Relaxed surfaces of Y2SeCl2 (R-3m)

Miller indices refer to the conventional cell with roughly a = 4.0 Å, c = 28.3 Å. A slab's termination, or an adsorbate's site, needn't be the most stable one. Unless it was free, the lattice is the bulk crystal's, which may come from another functional.

A (0001) slab (4 Cl, 2 Se and 4 Y atoms), relaxed in r2SCAN+D4:
10
Lattice="3.9814 0 0 -1.9907 3.448 0 0 0 30.908" pbc="T T F"
Cl 0 0 7.627
Y 1.991 1.149 9.24
Se 0 2.299 10.808
Y 0 0 12.375
Cl 1.991 1.149 13.98
Cl 0 2.299 16.928
Y 0 0 18.533
Se 1.991 1.149 20.1
Y 0 2.299 21.668
Cl 0 0 23.281
